Relaxed structures from a DFT study of interstitial H near the interface of HfO2/SiO2 on Si0.75Ge0.25(001) strained to Si

They can include metastable forms and reference structures, such as a clean host or a free molecule. Learned potentials proposed many of the starting structures, and made any amorphous part.

A periodic cell (Ge22H5Hf33O130Si100, net moment 1 μB), relaxed in r2SCAN:
290
Lattice="10.8885 0 0 0 10.8885 0 1.0626 -0.3853 38.1647" pbc="T T T"
O 2.841 2.764 0.077
O 8.31 8.134 0.127
Si 4.046 3.862 0.226
Si 9.474 9.27 0.205
Si 1.592 1.748 0.328
Si 1.996 7.057 0.296
Si 4.068 9.387 0.279
Si 7.204 6.98 0.404
Si 7.501 1.801 0.488
Si 9.141 3.57 0.485
Ge 2.825 0.054 1.54
Si 0.241 8.136 1.5
Si 8.511 0.05 1.636
Si 5.675 2.771 1.606
Si 3.066 5.504 1.638
Ge 5.585 8.179 1.63
Ge 8.301 5.388 1.733
Ge 0.065 2.752 1.764
Si 4.292 1.372 2.936
Ge 1.554 4.209 2.996
Si 9.807 6.788 2.961
Si 1.517 9.519 2.968
Ge 7.017 9.611 2.969
Si 6.913 4.087 3.131
Si 4.33 6.803 3.107
Si 9.763 1.291 3.173
Ge 8.4 8.157 4.346
Si 5.61 0.038 4.371
Ge 2.93 2.733 4.354
Si 8.341 2.709 4.425
Si 0.198 5.504 4.433
Si 2.907 8.196 4.367
Si 5.643 5.466 4.507
Si 0.255 10.839 4.466
Si 1.585 1.364 5.795
Si 6.972 1.363 5.753
Si 4.255 4.1 5.784
Si 9.729 4.092 5.774
Si 1.563 6.85 5.754
Si 7.033 6.824 5.811
Si 4.281 9.543 5.764
Si 9.739 9.516 5.773
Ge 8.353 -0.001 7.136
Si 0.206 2.727 7.15
Ge 5.606 2.709 7.145
Si 2.961 0.039 7.157
Ge 2.902 5.477 7.159
Si 8.396 5.466 7.159
Ge 11.065 8.143 7.17
Si 5.653 8.185 7.155
Si 9.737 1.368 8.523
Si 1.537 4.096 8.541
Ge 6.995 4.113 8.537
Si 4.315 6.814 8.541
Ge 1.568 9.567 8.537
Si 4.286 1.36 8.584
Si 9.705 6.792 8.585
Si 7.003 9.523 8.551
Si 5.681 0.003 9.924
Si 11.035 -0.001 9.909
Ge 8.357 2.695 9.946
Si 2.94 2.784 9.896
Si 11.068 5.434 9.926
Si 5.625 5.458 9.942
Ge 2.963 8.175 9.948
Si 8.354 8.178 9.94
Si 1.55 1.388 11.138
Si 9.694 4.108 11.293
Si 1.528 6.805 11.278
Si 6.982 6.819 11.285
Si 4.377 9.544 11.304
Si 9.69 9.541 11.349
Si 6.999 1.317 11.371
Si 4.299 4.101 11.352
Ge 2.965 0.104 12.515
Ge 11.049 2.65 12.555
Si 2.925 5.535 12.648
Si 5.67 2.701 12.733
Ge 8.326 5.478 12.704
Si 11.1 8.181 12.666
Si 8.332 -0.032 12.799
Ge 5.686 8.156 12.772
Ge 1.563 4.069 13.882
Si 1.647 9.59 13.877
Si 4.3 1.329 14.083
Si 9.76 1.311 14.08
Si 6.972 4.079 14.136
Si 9.76 6.849 14.072
Si 4.176 6.876 14.149
Ge 7.043 9.503 14.359
Si 2.662 2.518 15.236
Si 10.914 5.2 15.232
Si 0.56 0.179 15.309
Si 8.693 2.969 15.327
Si 5.207 5.147 15.288
Si 3.258 8.747 15.35
Si 5.056 10.396 15.397
O 1.583 1.384 15.737
Si 8.339 7.875 15.652
O 9.803 4.099 15.802
O 7.222 6.695 15.956
H 0.789 5.806 16.344
O 3.045 3.306 16.612
O 8.142 2.211 16.669
O 11.22 10.25 16.723
H 5.281 -0.071 16.812
H 6.753 6.74 16.797
O 2.491 8.637 16.832
O 5.17 5.465 16.921
O 8.969 8.168 17.152
Si 1.31 9.37 17.693
O 6.412 3.51 18.087
Si 7.83 2.721 18.171
Si 2.562 3.393 18.15
O 1.034 3.977 18.247
O 10.03 5.943 18.168
Si 5.288 4.648 18.311
Si 9.826 7.537 18.389
O 11.268 8.264 18.428
O 9.181 3.509 18.653
O 2.678 1.928 18.793
O 3.788 4.257 18.815
Si 10.472 4.511 18.813
O 2.01 10.277 18.837
O 7.468 1.492 19.132
O 5.955 5.579 19.459
Si 2.07 0.756 19.704
O 9.018 7.762 19.807
O 11.442 1.244 20.053
O 6.656 10.072 20.155
Si 7.526 0.546 20.427
O 10.703 4.746 20.385
O 9.116 0.245 20.633
Si 6.385 5.191 20.98
O 2.923 0.568 21.058
Si 10.386 1.022 21.23
O 7.825 4.529 21.255
Si 9.196 7.999 21.405
Hf 5.992 8.805 21.492
O 5.274 4.159 21.596
O 6.381 6.665 21.677
O 7.058 1.22 21.811
O 3.244 5.758 21.831
O 10.364 8.959 21.773
Hf 9.713 4.461 22.002
O 4.141 8.23 22.044
O 10.033 2.415 22.064
O 9.317 6.582 22.248
O 7.853 8.575 22.23
O 2.847 3.14 22.337
O 1.543 7.696 22.326
Si 3.881 4.365 22.359
O 11.048 0.282 22.514
Si 3.008 7.186 22.539
O 5.381 10.283 22.749
Hf 3.147 1.031 22.966
O 11.289 4.812 23.314
Hf 0.692 9.234 23.306
Hf 7.581 6.639 23.503
O 2.584 9.951 23.467
Hf 6.574 0.853 23.704
O 4.9 1.962 23.757
O 1.589 1.812 23.909
O 3.836 4.602 24.016
O 6.467 5.009 23.981
Hf 10.433 1.538 24.13
O 8.857 4.865 24.119
O 8.405 1.983 24.169
O 3.345 7.208 24.215
O 5.877 7.618 24.204
Hf 1.844 3.826 24.343
Hf 4.435 9.195 24.302
O 11.459 7.826 24.836
Hf 10.428 6.03 24.904
O 10.631 10.6 24.904
O 8.73 7.452 24.956
Hf 5.037 5.923 25.148
O 6.221 10.147 25.058
O 3.717 0.335 25.228
Hf 7.499 3.607 25.177
O 10.995 3.074 25.426
O 1.379 5.478 25.635
O 6.58 1.67 25.714
Hf 4.541 2.198 25.895
O 2.715 3.008 26.067
O 5.586 4.011 26.092
Hf 2.155 7.313 26.18
O 3.715 8.77 26.203
O 6.698 6.268 26.485
O 3.758 6.019 26.673
O 8.6 9.764 26.691
O 9.786 5.989 26.776
Hf 6.816 -0.25 26.925
O 1.453 0.771 27.013
Hf 8.295 7.582 26.951
O 1.279 9.115 27.037
Hf 10.518 10.415 26.959
O 7.994 3.753 27.069
Hf 3.016 10.47 27.076
O 9.921 1.448 27.196
Hf 0.935 2.71 27.324
O 4.691 0.882 27.52
O 6.491 8.809 27.72
Hf 6.506 4.91 28.053
O 1.944 6.898 28.238
O 9.97 7.939 28.187
O 7.265 1.126 28.357
O 10.386 3.908 28.366
Hf 8.873 2.49 28.542
O 2.237 3.784 28.483
O 4.902 3.657 28.608
Hf 3.376 5.463 28.657
O 8.018 6.167 28.711
Hf 9.95 5.847 28.918
O 5.221 6.378 29.01
O 2.765 9.717 29.035
O 10.615 10.328 29.039
Hf 0.829 8.505 29.145
Hf 5.596 1.874 29.367
O 0.918 1.86 29.508
O 7.294 3.463 29.565
Hf 5.761 8.318 29.551
O 5.409 10.476 29.823
O 3.725 1.5 30.056
O 11.065 6.927 30.278
O 9.273 1.875 30.436
Hf 2.351 2.959 30.363
O 2.905 5.101 30.543
O 7.377 8.191 30.528
Hf 10.894 0.483 30.749
Hf 3.608 10.356 30.685
O 9.53 4.662 30.895
O 4.397 8.46 31.049
O 0.907 9.353 31.052
O 5.843 2.5 31.398
Hf 7.922 3.236 31.557
O 1.941 0.848 31.76
O 1.045 3.68 31.81
Si 10.567 4.496 32.114
Si 7.702 8.393 32.098
O 3.49 3.368 32.234
O 7.064 4.922 32.227
Hf 11.155 7.859 32.306
O 9.872 0.085 32.437
O 2.383 7.202 32.419
O 9.162 7.832 32.365
O 7.453 9.942 32.464
Hf 2.503 5.174 32.619
Si 4.824 2.591 32.673
O 7.794 1.695 32.785
O 11.224 5.803 32.784
O 6.489 7.582 32.913
O 3.203 9.827 32.859
O 4.256 1.104 33.038
Si 8.397 0.236 33.078
Si 2.741 0.466 33.149
O 4.713 5.932 33.096
Hf 4.044 7.94 33.121
O 9.741 3.575 33.208
Si 6.363 5.928 33.244
O 5.433 3.311 34.005
O 11.187 8.714 34.094
O 1.915 0.77 34.464
O 2.428 5.176 34.579
O 8.249 0.05 34.7
O 7.173 5.827 34.657
Si 9.965 3.422 34.872
O 3.403 7.59 34.975
O 11.494 2.874 35.204
O 8.773 2.493 35.409
O 9.626 4.902 35.412
O 9.247 7.457 35.395
O 3.475 2.534 35.477
Si 5.103 2.787 35.532
Si 10.746 8.126 35.523
Si 1.943 1.954 35.584
Si 8.477 6.048 35.613
Si 2.426 6.428 35.601
Si 7.791 1.225 35.711
O 6.179 1.552 35.663
O 11.807 6.959 35.878
O 5.438 3.782 36.782
O 10.807 9.2 36.771
O 1.847 1.264 37.045
O 2.834 5.852 37.068
O 7.864 5.97 37.114
O 8.116 0.758 37.212
H 5.784 9.573 37.236
H 10.702 3.621 37.332
O 4.016 7.904 37.968

A periodic cell (Ge22H5Hf33O130Si100, charge +1), relaxed in r2SCAN:
290
Lattice="10.8885 0 0 0 10.8885 0 1.0626 -0.3853 38.1647" pbc="T T T"
O 2.839 2.773 0.081
O 8.307 8.143 0.131
Si 4.046 3.869 0.222
Si 9.473 9.277 0.203
Si 1.591 1.756 0.325
Si 1.996 7.064 0.295
Si 4.065 9.396 0.278
Si 7.202 6.986 0.401
Si 7.501 1.809 0.487
Si 9.14 3.579 0.484
Ge 2.822 0.063 1.539
Si 0.24 8.144 1.5
Si 8.512 0.059 1.636
Si 5.674 2.78 1.607
Si 3.068 5.512 1.639
Ge 5.583 8.186 1.627
Ge 8.3 5.396 1.733
Ge 0.063 2.76 1.762
Si 4.289 1.381 2.935
Ge 1.552 4.217 2.994
Si 9.804 6.796 2.96
Si 1.516 9.529 2.969
Ge 7.014 9.62 2.966
Si 6.911 4.098 3.133
Si 4.332 6.814 3.109
Si 9.762 1.302 3.175
Ge 8.396 8.166 4.344
Si 5.608 0.048 4.37
Ge 2.926 2.742 4.353
Si 8.341 2.721 4.427
Si 0.197 5.514 4.432
Si 2.907 8.207 4.368
Si 0.254 -0.038 4.468
Si 5.646 5.479 4.513
Si 1.584 1.375 5.801
Si 6.97 1.374 5.75
Si 4.252 4.111 5.781
Si 9.728 4.106 5.778
Si 7.037 6.838 5.821
Si 1.561 6.86 5.752
Si 9.734 9.526 5.771
Si 4.28 9.556 5.766
Ge 8.348 0.009 7.133
Ge 5.605 2.723 7.141
Si 2.961 0.049 7.165
Si 0.203 2.741 7.154
Ge 2.899 5.487 7.157
Si 8.403 5.483 7.172
Si 5.651 8.202 7.162
Ge 11.062 8.153 7.166
Si 9.728 1.379 8.518
Si 1.536 4.111 8.546
Ge 6.989 4.127 8.536
Si 4.309 6.825 8.539
Ge 1.562 9.572 8.537
Si 4.288 1.378 8.586
Si 9.717 6.811 8.601
Si 7 9.543 8.56
Si 5.683 0.032 9.936
Si 11.029 0.012 9.901
Ge 8.347 2.703 9.943
Si 2.942 2.8 9.899
Si 5.621 5.474 9.941
Si 11.088 5.453 9.947
Si 8.354 8.198 9.947
Ge 2.955 8.178 9.95
Si 1.55 1.395 11.127
Si 9.692 4.115 11.277
Si 1.555 6.81 11.324
Si 6.975 6.835 11.282
Si 4.36 9.565 11.287
Si 6.993 1.349 11.398
Si 4.298 4.119 11.36
Si 9.687 9.571 11.354
Ge 2.945 0.105 12.513
Ge 11.046 2.655 12.534
Si 2.964 5.537 12.712
Ge 8.317 5.469 12.683
Ge 5.668 8.189 12.744
Si 11.094 8.202 12.663
Si 8.336 0.005 12.818
Si 5.646 2.729 12.762
Ge 1.564 4.04 13.886
Si 1.632 9.598 13.889
Si 9.733 6.867 14.038
Si 4.277 1.325 14.081
Si 9.776 1.353 14.098
Si 6.964 4.102 14.162
Si 4.228 6.911 14.193
Ge 7.011 9.536 14.34
Si 10.925 5.236 15.175
Si 0.533 0.164 15.328
Si 2.631 2.475 15.251
Si 8.701 3.014 15.343
Si 3.253 8.766 15.359
Si 5.042 10.417 15.414
Si 5.822 5.747 15.454
Si 8.222 7.832 15.581
O 1.565 1.352 15.792
O 9.739 4.241 15.883
O 7.071 6.718 15.896
H 0.768 5.848 16.315
O 3.061 3.288 16.593
O 8.209 2.205 16.681
O 11.17 10.204 16.729
H 5.283 -0.041 16.823
O 2.479 8.632 16.84
O 5.112 5.392 16.884
O 8.884 8.018 17.108
H 9.542 5.479 17.25
Si 1.274 9.326 17.687
Si 2.641 3.316 18.147
O 6.541 3.592 18.065
O 9.92 5.799 18.108
Si 7.862 2.674 18.187
O 1.103 3.929 18.296
Si 5.336 4.651 18.293
O 11.23 8.146 18.348
Si 9.751 7.542 18.368
O 2.695 1.83 18.743
O 9.27 3.374 18.709
O 3.869 4.152 18.816
Si 10.554 4.339 18.916
O 1.906 10.209 18.881
O 7.402 1.466 19.117
O 5.942 5.591 19.461
Si 2.056 0.712 19.712
O 9.012 7.672 19.796
O 0.568 1.28 20.064
O 6.662 10.036 20.14
Si 7.518 0.514 20.415
O 10.712 4.841 20.399
O 9.125 0.257 20.555
Si 6.39 5.193 20.975
O 2.918 0.531 21.054
Si 10.37 1.029 21.216
O 7.838 4.528 21.213
Si 9.202 7.983 21.406
Hf 5.984 8.793 21.501
O 5.292 4.157 21.6
O 6.4 6.665 21.675
O 10.394 8.939 21.689
O 7.079 1.179 21.807
O 3.246 5.739 21.822
O 10.022 2.43 22.027
Hf 9.694 4.458 22.044
O 4.131 8.213 22.006
O 7.87 8.582 22.214
O 2.868 3.118 22.322
O 9.32 6.579 22.254
O 1.539 7.673 22.316
Si 3.892 4.352 22.356
O 10.983 0.265 22.505
Si 3.008 7.17 22.527
O 5.366 10.278 22.745
Hf 3.158 1.018 22.966
O 11.296 4.802 23.303
Hf 0.685 9.217 23.282
Hf 7.579 6.649 23.516
O 2.566 9.936 23.451
Hf 6.579 0.837 23.708
O 4.911 1.953 23.75
O 1.578 1.796 23.874
O 3.839 4.592 24.009
O 6.476 5.012 23.975
Hf 10.43 1.517 24.143
O 8.865 4.851 24.091
O 8.409 1.976 24.153
O 3.351 7.204 24.2
O 5.875 7.625 24.187
Hf 1.846 3.811 24.338
Hf 4.423 9.194 24.305
O 11.46 7.815 24.818
Hf 10.433 6.022 24.906
O 10.638 10.581 24.9
O 8.737 7.446 24.956
Hf 5.036 5.917 25.143
O 6.215 10.141 25.056
O 3.709 0.324 25.203
Hf 7.493 3.594 25.176
O 11.002 3.063 25.417
O 1.385 5.468 25.623
O 6.588 1.664 25.706
Hf 4.544 2.187 25.891
O 2.717 2.991 26.052
O 5.583 4.001 26.075
Hf 2.155 7.304 26.177
O 3.715 8.762 26.198
O 6.701 6.259 26.471
O 3.76 6.014 26.664
O 8.597 9.758 26.685
O 9.793 5.979 26.771
Hf 6.81 -0.263 26.931
O 1.451 0.761 27.003
Hf 8.297 7.577 26.958
O 1.278 9.104 27.029
Hf 10.515 10.403 26.962
O 7.996 3.747 27.058
Hf 3.01 10.46 27.075
O 9.918 1.439 27.181
Hf 0.937 2.7 27.328
O 4.693 0.864 27.503
O 6.496 8.793 27.717
Hf 6.51 4.904 28.052
O 1.947 6.889 28.23
O 9.971 7.933 28.18
O 7.265 1.12 28.35
O 10.388 3.899 28.358
Hf 8.875 2.479 28.539
O 2.246 3.772 28.474
O 4.909 3.646 28.593
Hf 3.378 5.455 28.655
O 8.021 6.164 28.703
Hf 9.953 5.837 28.921
O 5.225 6.367 29.003
O 2.764 9.713 29.028
O 10.616 10.321 29.035
Hf 0.832 8.497 29.144
Hf 5.599 1.868 29.368
O 0.92 1.853 29.496
O 7.301 3.461 29.556
Hf 5.763 8.309 29.554
O 5.411 10.468 29.811
O 3.728 1.494 30.046
O 11.069 6.92 30.271
O 9.277 1.869 30.429
Hf 2.352 2.952 30.362
O 2.904 5.093 30.535
O 7.381 8.186 30.526
Hf 10.897 0.476 30.749
Hf 3.61 10.35 30.68
O 9.535 4.659 30.886
O 4.397 8.455 31.042
O 0.909 9.348 31.047
O 5.846 2.498 31.39
Hf 7.926 3.234 31.556
O 1.944 0.847 31.752
O 1.047 3.675 31.806
Si 10.57 4.493 32.11
Si 7.706 8.389 32.097
O 3.494 3.364 32.227
O 7.065 4.918 32.222
Hf 11.158 7.856 32.309
O 9.874 0.083 32.433
O 2.388 7.198 32.415
O 9.166 7.825 32.361
O 7.457 9.937 32.463
Hf 2.509 5.171 32.62
Si 4.828 2.588 32.669
O 7.796 1.691 32.779
O 11.229 5.8 32.779
O 3.204 9.824 32.85
O 6.49 7.578 32.909
O 4.26 1.1 33.028
Si 8.399 0.232 33.077
Si 2.744 0.464 33.143
O 4.714 5.929 33.093
Hf 4.046 7.938 33.123
O 9.74 3.576 33.202
Si 6.364 5.924 33.242
O 5.435 3.308 34
O 11.19 8.713 34.092
O 1.917 0.771 34.458
O 2.428 5.176 34.579
O 8.251 0.05 34.7
O 7.175 5.824 34.654
Si 9.965 3.422 34.867
O 3.405 7.589 34.974
O 11.494 2.874 35.199
O 8.773 2.494 35.405
O 9.628 4.902 35.407
O 9.249 7.458 35.393
O 3.477 2.533 35.473
Si 5.104 2.787 35.529
Si 10.747 8.127 35.523
Si 1.944 1.954 35.578
Si 8.479 6.048 35.61
Si 2.426 6.428 35.602
Si 7.793 1.226 35.709
O 6.18 1.552 35.662
O 11.808 6.961 35.88
O 5.438 3.783 36.779
O 10.808 9.202 36.77
O 1.848 1.268 37.043
O 2.836 5.855 37.07
O 7.868 5.972 37.113
O 8.117 0.764 37.213
H 5.782 9.585 37.237
H 10.702 3.631 37.332
O 4.012 7.913 37.969

A periodic cell (Ge22H5Hf33O130Si100, charge +1), relaxed in r2SCAN:
290
Lattice="10.8885 0 0 0 10.8885 0 1.0626 -0.3853 38.1647" pbc="T T T"
O 2.84 2.757 0.088
O 8.31 8.126 0.139
Si 4.046 3.855 0.223
Si 9.474 9.262 0.204
Si 1.59 1.741 0.326
Si 1.997 7.049 0.294
Si 4.068 9.381 0.279
Si 7.203 6.971 0.403
Si 7.501 1.795 0.486
Si 9.141 3.564 0.485
Ge 2.824 0.048 1.539
Si 0.243 8.129 1.5
Si 8.513 0.044 1.636
Si 5.676 2.766 1.608
Si 3.069 5.498 1.639
Ge 5.586 8.171 1.629
Ge 8.301 5.38 1.734
Ge 0.064 2.744 1.765
Si 4.293 1.365 2.935
Ge 1.556 4.201 2.994
Si 9.808 6.779 2.96
Si 1.519 9.512 2.969
Ge 7.018 9.604 2.966
Si 6.914 4.082 3.135
Si 4.335 6.797 3.11
Si 9.765 1.284 3.175
Ge 8.401 8.15 4.343
Si 5.612 0.031 4.37
Ge 2.93 2.725 4.354
Si 8.344 2.703 4.427
Si 0.2 5.496 4.432
Si 2.911 8.19 4.368
Si 5.65 5.463 4.514
Si 0.258 10.833 4.468
Si 1.588 1.356 5.802
Si 6.974 1.356 5.75
Si 4.256 4.094 5.781
Si 9.735 4.085 5.778
Si 1.566 6.841 5.752
Si 7.043 6.822 5.822
Si 4.286 9.537 5.766
Si 9.739 9.507 5.771
Ge 8.355 -0.009 7.132
Ge 5.609 2.705 7.139
Si 2.967 0.03 7.164
Si 0.209 2.721 7.158
Ge 2.904 5.468 7.159
Si 8.411 5.462 7.169
Ge 11.068 8.134 7.165
Si 5.657 8.184 7.163
Si 9.735 1.357 8.521
Si 1.545 4.09 8.549
Ge 6.996 4.108 8.532
Si 4.317 6.805 8.54
Ge 1.57 9.55 8.536
Si 4.292 1.361 8.585
Si 9.73 6.783 8.598
Si 7.008 9.527 8.56
Si 5.69 0.022 9.934
Si 11.042 -0.01 9.902
Ge 8.352 2.687 9.941
Si 2.948 2.78 9.906
Si 5.626 5.448 9.94
Si 8.363 8.17 9.934
Si 11.101 5.431 9.954
Ge 2.96 8.155 9.951
Si 1.552 1.38 11.136
Si 9.702 4.088 11.279
Si 1.58 6.776 11.337
Si 6.986 6.811 11.272
Si 9.702 9.528 11.337
Si 4.36 9.556 11.277
Si 6.993 1.345 11.401
Si 4.31 4.097 11.367
Ge 2.957 0.096 12.518
Ge 11.054 2.639 12.55
Ge 8.319 5.442 12.677
Si 2.985 5.5 12.737
Ge 5.663 8.161 12.717
Si 11.11 8.167 12.662
Si 8.351 -0.025 12.773
Si 5.653 2.725 12.79
Ge 1.563 4.023 13.913
Si 1.653 9.566 13.88
Si 9.776 6.795 14.032
Si 4.276 1.315 14.102
Si 9.762 1.302 14.077
Si 6.991 4.097 14.188
Si 4.267 6.893 14.206
Ge 7.003 9.54 14.285
Si 10.92 5.174 15.249
Si 0.523 0.123 15.299
Si 2.608 2.438 15.282
Si 8.705 2.946 15.346
Si 3.274 8.748 15.355
Si 5.056 10.402 15.415
Si 5.883 5.771 15.492
Si 8.227 7.82 15.451
O 1.558 1.284 15.82
O 9.812 4.078 15.829
O 7.133 6.755 15.994
H 0.785 5.822 16.344
O 3.029 3.268 16.61
O 8.155 2.166 16.676
O 11.092 10.112 16.695
H 5.333 -0.08 16.823
O 2.481 8.643 16.831
O 5.121 5.437 16.89
H 9.621 9.055 16.902
O 9.072 8.238 17.066
Si 1.301 9.348 17.695
O 6.427 3.531 18.029
O 9.974 5.902 18.122
Si 7.81 2.699 18.17
Si 2.562 3.393 18.154
O 1.026 3.98 18.236
Si 5.294 4.658 18.291
O 11.264 8.223 18.429
Si 9.854 7.458 18.457
O 9.176 3.465 18.652
O 2.662 1.938 18.817
O 3.791 4.261 18.789
Si 10.456 4.471 18.814
O 1.946 10.312 18.799
O 7.4 1.486 19.128
O 5.954 5.565 19.454
Si 2.037 0.769 19.72
O 8.985 7.747 19.788
O 11.41 1.251 20.057
O 6.626 10.055 20.146
Si 7.486 0.533 20.424
O 10.673 4.777 20.367
O 9.086 0.249 20.587
Si 6.374 5.186 20.979
O 2.886 0.534 21.059
Si 10.342 1.022 21.228
O 7.813 4.519 21.241
Si 9.173 8.002 21.411
Hf 5.96 8.8 21.505
O 5.261 4.158 21.591
O 6.38 6.666 21.666
O 10.372 8.945 21.705
O 7.038 1.199 21.813
O 3.218 5.741 21.823
O 10.001 2.419 22.048
Hf 9.694 4.457 22.009
O 4.109 8.212 21.998
O 9.293 6.583 22.232
O 7.843 8.591 22.223
O 2.844 3.118 22.326
O 1.518 7.679 22.316
Si 3.866 4.354 22.355
O 10.975 0.264 22.512
Si 2.986 7.173 22.526
O 5.338 10.283 22.751
Hf 3.138 1.018 22.974
O 11.276 4.804 23.301
Hf 0.668 9.221 23.292
Hf 7.562 6.637 23.507
O 2.552 9.935 23.459
Hf 6.555 0.84 23.714
O 4.887 1.958 23.761
O 1.562 1.795 23.886
O 3.816 4.596 24.009
O 6.452 5.008 23.97
Hf 10.409 1.522 24.142
O 8.843 4.857 24.099
O 8.386 1.972 24.161
O 3.331 7.207 24.199
O 5.856 7.621 24.181
Hf 1.826 3.812 24.337
Hf 4.406 9.192 24.312
O 11.441 7.814 24.822
Hf 10.412 6.018 24.905
O 8.718 7.444 24.95
O 10.619 10.583 24.903
Hf 5.018 5.917 25.14
O 6.199 10.137 25.058
O 3.694 0.323 25.212
Hf 7.479 3.598 25.171
O 10.981 3.066 25.419
O 1.365 5.467 25.625
O 6.566 1.661 25.714
Hf 4.526 2.189 25.901
O 2.698 2.993 26.054
O 5.567 4.003 26.075
Hf 2.136 7.302 26.177
O 3.698 8.759 26.203
O 6.684 6.258 26.47
O 3.742 6.012 26.663
O 8.581 9.756 26.686
O 9.773 5.979 26.772
Hf 6.794 -0.265 26.931
O 1.435 0.761 27.008
Hf 8.28 7.574 26.952
O 1.261 9.103 27.032
Hf 10.499 10.402 26.961
O 7.978 3.744 27.058
Hf 2.994 10.459 27.078
O 9.904 1.439 27.185
Hf 0.919 2.7 27.326
O 4.676 0.861 27.511
O 6.48 8.789 27.718
Hf 6.492 4.9 28.047
O 1.927 6.886 28.231
O 9.953 7.93 28.183
O 7.251 1.115 28.353
O 10.371 3.898 28.36
Hf 8.858 2.479 28.538
O 2.228 3.77 28.477
O 4.892 3.637 28.589
Hf 3.359 5.454 28.653
O 8.001 6.16 28.702
Hf 9.934 5.837 28.919
O 5.208 6.363 29.002
O 2.747 9.708 29.031
O 10.6 10.318 29.037
Hf 0.813 8.494 29.144
Hf 5.585 1.864 29.367
O 0.906 1.85 29.501
O 7.283 3.457 29.558
Hf 5.752 8.302 29.553
O 5.397 10.459 29.812
O 3.715 1.488 30.052
O 11.051 6.917 30.274
O 9.261 1.866 30.43
Hf 2.34 2.948 30.361
O 2.895 5.088 30.537
O 7.368 8.178 30.53
Hf 10.883 0.473 30.749
Hf 3.598 10.343 30.681
O 9.52 4.653 30.892
O 4.385 8.447 31.044
O 0.894 9.343 31.049
O 5.834 2.491 31.393
Hf 7.912 3.228 31.555
O 1.931 0.84 31.756
O 1.036 3.671 31.806
Si 10.558 4.487 32.111
Si 7.693 8.384 32.1
O 3.482 3.358 32.231
O 7.055 4.912 32.228
Hf 11.145 7.849 32.307
O 9.862 0.079 32.435
O 2.375 7.192 32.417
O 9.153 7.823 32.368
O 7.443 9.934 32.464
Hf 2.496 5.164 32.618
Si 4.815 2.581 32.671
O 7.784 1.688 32.785
O 11.216 5.794 32.782
O 6.479 7.573 32.914
O 3.194 9.817 32.853
O 4.248 1.094 33.035
Si 8.387 0.228 33.077
Si 2.733 0.456 33.145
O 4.704 5.922 33.096
Hf 4.035 7.93 33.121
O 9.733 3.566 33.206
Si 6.354 5.919 33.245
O 5.425 3.3 34.003
O 11.184 8.702 34.095
O 1.91 0.762 34.463
O 2.419 5.167 34.579
O 8.242 0.041 34.7
O 7.167 5.818 34.658
Si 9.959 3.413 34.869
O 3.397 7.581 34.976
O 11.487 2.865 35.206
O 8.769 2.484 35.412
O 9.621 4.892 35.412
O 9.243 7.449 35.4
O 3.47 2.525 35.482
Si 5.098 2.777 35.529
Si 10.742 8.115 35.524
Si 1.937 1.945 35.581
Si 8.473 6.038 35.611
Si 2.42 6.418 35.6
Si 7.786 1.217 35.71
O 6.174 1.544 35.667
O 11.803 6.95 35.887
O 5.434 3.772 36.782
O 10.804 9.191 36.773
O 1.844 1.257 37.047
O 2.834 5.843 37.07
O 7.863 5.96 37.116
O 8.111 0.751 37.215
H 5.785 9.571 37.239
H 10.707 3.62 37.336
O 4.016 7.897 37.972
